Relaxed structures: Cu6NbWTe8

One point defect at a time was put into Cu6NbWTe8: Cu-on-Te antisite (next to 3 Cu and 1 W); Nb-on-Te antisite (next to 3 Cu and 1 Nb). The perfect cell has 32 atoms. Its lattice was held, and the atoms relaxed.

Cu6NbWTe8 (P-4m2), relaxed in r2SCAN:
{"group": "P-4m2", "cell": {"a": 8.368, "c": 5.949}, "sites": [["Cu", "1a", 0, 0, 0], ["Cu", "1b", 0.5, 0.5, 0], ["Cu", "4i", 0.2492, 0.2492, 0.5], ["Nb", "1c", 0.5, 0.5, 0.5], ["Te", "4j", 0, 0.2545, 0.7555], ["Te", "4k", 0.2407, 0.5, 0.2413], ["W", "1d", 0, 0, 0.5]]}

Cu6NbWTe8 (P-4m2), relaxed in PBEsol:
{"group": "P-4m2", "cell": {"a": 8.222, "c": 5.813}, "sites": [["Cu", "1a", 0, 0, 0], ["Cu", "1b", 0.5, 0.5, 0], ["Cu", "4i", 0.2492, 0.2492, 0.5], ["Nb", "1c", 0.5, 0.5, 0.5], ["Te", "4j", 0, 0.2603, 0.7603], ["Te", "4k", 0.2357, 0.5, 0.2357], ["W", "1d", 0, 0, 0.5]]}

A neutral Cu-on-Te antisite (next to 3 Cu and 1 W) in Cu6NbWTe8 (P-4m2), 32-atom cell, relaxed in r2SCAN:
32
Lattice="8.3676 0 5.9491 0 8.3676 5.9491 0 -8.3676 5.9491" pbc="T T T"
Cu 0 0.087 0.1
W 0 0.141 2.797
Cu 1.907 2.109 2.909
Cu 2.042 -2.113 2.991
Te 2.092 -0.004 4.446
Te 2.015 -4.208 4.532
Te 6.288 0.038 4.538
Te 1.995 4.172 4.497
Cu 0 -0.046 5.936
Cu 4.168 4.18 5.959
Cu 0 -6.254 7.349
Te 0 -2.147 7.425
Te 4.193 -2.027 7.416
Te 4.267 2.023 7.408
Te 0 2.082 7.41
Te 0 6.187 7.403
Nb 4.177 -4.195 8.948
Cu 6.325 -2.113 8.94
W 0 -0.026 8.934
Cu 2.109 2.072 8.909
Cu 6.461 2.109 8.858
Nb 4.191 4.173 8.948
Cu 2.084 -2.058 8.956
Cu 6.284 6.31 8.956
Te 6.276 -0.004 10.395
Te 6.373 4.172 10.446
Te 6.353 -4.208 10.482
Te 2.079 0.038 10.487
Cu 4.199 4.18 11.908
Te 4.175 -2.027 13.365
Te 4.101 2.023 13.357
Cu 6.258 2.072 14.858

A neutral Cu-on-Te antisite (next to 3 Cu and 1 W) in Cu6NbWTe8 (P-4m2), 32-atom cell, relaxed in PBEsol:
32
Lattice="8.2217 0 5.8129 0 8.2217 5.8129 0 -8.2217 5.8129" pbc="T T T"
Cu 0 0.083 0.087
W 0 0.139 2.758
Cu 1.902 2.067 2.832
Cu 2.005 -2.072 2.937
Te 2.11 0.003 4.384
Te 1.919 4.093 4.411
Te 1.938 -4.14 4.47
Te 6.134 0.032 4.46
Cu 0 -0.042 5.786
Cu 4.086 4.11 5.82
Cu 0 -6.1 7.161
Te 0 -2.152 7.219
Te 4.131 -1.953 7.219
Te 4.18 1.947 7.205
Te 0 2.089 7.207
Te 0 6.056 7.211
Cu 6.32 2.067 8.645
Nb 4.112 -4.124 8.744
Cu 2.054 -2.026 8.743
W 0 -0.025 8.725
Cu 2.069 2.039 8.703
Nb 4.11 4.098 8.744
Cu 6.167 6.196 8.743
Cu 6.216 -2.072 8.75
Te 6.112 0.003 10.197
Te 6.302 4.093 10.224
Te 6.284 -4.14 10.283
Te 2.087 0.032 10.273
Cu 4.136 4.11 11.633
Te 4.091 -1.953 13.032
Te 4.041 1.947 13.018
Cu 6.152 2.039 14.516

A neutral Nb-on-Te antisite (next to 3 Cu and 1 Nb) in Cu6NbWTe8 (P-4m2), 32-atom cell, relaxed in r2SCAN:
32
Lattice="8.3676 0 5.9491 0 8.3676 5.9491 0 -8.3676 5.9491" pbc="T T T"
Cu 2.07 -2.079 2.984
Te 2.136 0.04 4.437
Te 2.051 -4.206 4.536
Te 2.014 4.201 4.528
Cu 0.002 -0.002 5.943
Cu 4.184 -4.269 6.015
Te 0.055 -6.254 7.422
Te 4.184 -2.011 7.39
Te 4.184 2.071 7.367
Te 0.045 -2.103 7.455
Te 8.323 -2.103 7.455
Nb 4.184 -4.437 8.752
Cu 2.156 -6.261 8.879
Cu 6.212 -6.261 8.879
Cu 2.087 2.084 8.915
Cu 6.281 2.084 8.915
Nb 4.184 4.233 8.908
Cu 2.141 -2.08 8.965
Cu 6.226 -2.08 8.965
W 0.047 0.018 8.963
W 8.32 0.018 8.963
Te 6.231 -8.327 10.386
Te 6.354 -4.167 10.477
Te 2.176 0.017 10.479
Te 6.191 0.017 10.479
Te 6.316 4.162 10.486
Cu 4.184 -4.121 11.871
Te 4.184 -1.945 13.337
Nb 4.184 1.89 13.261
Te 8.313 2.113 13.371
Cu 6.298 -2.079 14.882
Cu 8.365 -0.002 17.841

A neutral Nb-on-Te antisite (next to 3 Cu and 1 Nb) in Cu6NbWTe8 (P-4m2), 32-atom cell, relaxed in PBEsol:
32
Lattice="8.2217 0 5.8129 0 8.2217 5.8129 0 -8.2217 5.8129" pbc="T T T"
Cu 2.03 -2.055 2.911
Te 2.151 0.031 4.357
Te 6.071 0.031 4.357
Te 1.971 -4.14 4.464
Te 1.935 4.121 4.457
Cu 0.017 -0.013 5.809
Cu 4.111 -4.153 5.857
Te 0.045 -6.108 7.215
Te 4.111 -1.923 7.197
Te 4.111 1.998 7.164
Te 0.054 -2.114 7.26
Nb 4.111 -4.355 8.55
Cu 2.106 -6.155 8.675
Cu 6.115 -6.155 8.675
Cu 2.054 2.046 8.708
Cu 6.167 2.046 8.708
Nb 4.111 4.161 8.705
Cu 2.112 -2.044 8.774
Cu 6.109 -2.044 8.774
W 0.045 0.017 8.762
W 8.176 0.017 8.762
Te 6.286 -4.1 10.27
Te 2.179 0.025 10.284
Te 6.042 0.025 10.284
Te 6.25 4.082 10.276
Cu 4.111 -4.043 11.593
Cu 8.205 8.209 11.622
Nb 4.111 1.844 12.907
Te 4.111 -1.864 13.003
Te 8.176 2.113 13.028
Te 8.168 6.108 13.073
Cu 6.191 -2.055 14.537
